Relaxed crystal structures

RbGd2AgS4 (Cmcm), relaxed in r2SCAN+rVV10:
{"group": "Cmcm", "cell": {"a": 4.084, "b": 13.675, "c": 14.182}, "sites": [["Rb", "4c", 0, 0.115, 0.25], ["Ag", "4c", 0, 0.8353, 0.25], ["Gd", "8f", 0, 0.368, 0.0642], ["S", "4a", 0, 0, 0], ["S", "4c", 0, 0.4387, 0.25], ["S", "8f", 0, 0.2626, 0.6018]]}

Gd2S3 (Pnma), relaxed in r2SCAN+rVV10:
{"group": "Pnma", "cell": {"a": 7.336, "b": 3.925, "c": 15.247}, "sites": [["Gd", "4c", 0.1406, 0.25, 0.2046], ["Gd", "4c", 0.7659, 0.25, 0.5429], ["S", "4c", 0.0094, 0.25, 0.3917], ["S", "4c", 0.8753, 0.25, 0.9325], ["S", "4c", 0.1503, 0.25, 0.7812]]}

Gd2S3 (Pnma), relaxed in r2SCAN+rVV10:
{"group": "Pnma", "cell": {"a": 10.713, "b": 3.907, "c": 10.496}, "sites": [["Gd", "4c", 0.9902, 0.25, 0.3135], ["Gd", "4c", 0.3081, 0.25, 0.5045], ["S", "4c", 0.0464, 0.25, 0.8733], ["S", "4c", 0.8802, 0.25, 0.5557], ["S", "4c", 0.228, 0.25, 0.198]]}

Gd2S3 (I-42d), relaxed in r2SCAN+rVV10:
{"group": "I-42d", "cell": {"a": 8.368, "c": 25.036}, "sites": [["Gd", "8c", 0, 0, 0.3349], ["Gd", "8d", 0.881, 0.25, 0.125], ["Gd", "16e", 0.8609, 0.2595, 0.4612], ["S", "16e", 0.071, 0.817, 0.8943], ["S", "16e", 0.0785, 0.826, 0.2331], ["S", "16e", 0.0677, 0.821, 0.566]]}

GdS (Fm-3m), relaxed in r2SCAN+rVV10:
{"group": "Fm-3m", "cell": {"a": 5.567}, "sites": [["Gd", "4a", 0, 0, 0], ["S", "4b", 0.5, 0.5, 0.5]]}

GdS2 (P21/c), relaxed in r2SCAN+rVV10:
{"group": "P2_1/c", "cell": {"a": 7.928, "b": 3.932, "c": 7.872, "beta": 90.07}, "sites": [["Gd", "4e", 0.2755, 0.2131, 0.1293], ["S", "4e", 0.6322, 0.2387, 0.1254], ["S", "4e", -0.0029, 0.1607, 0.3901]]}
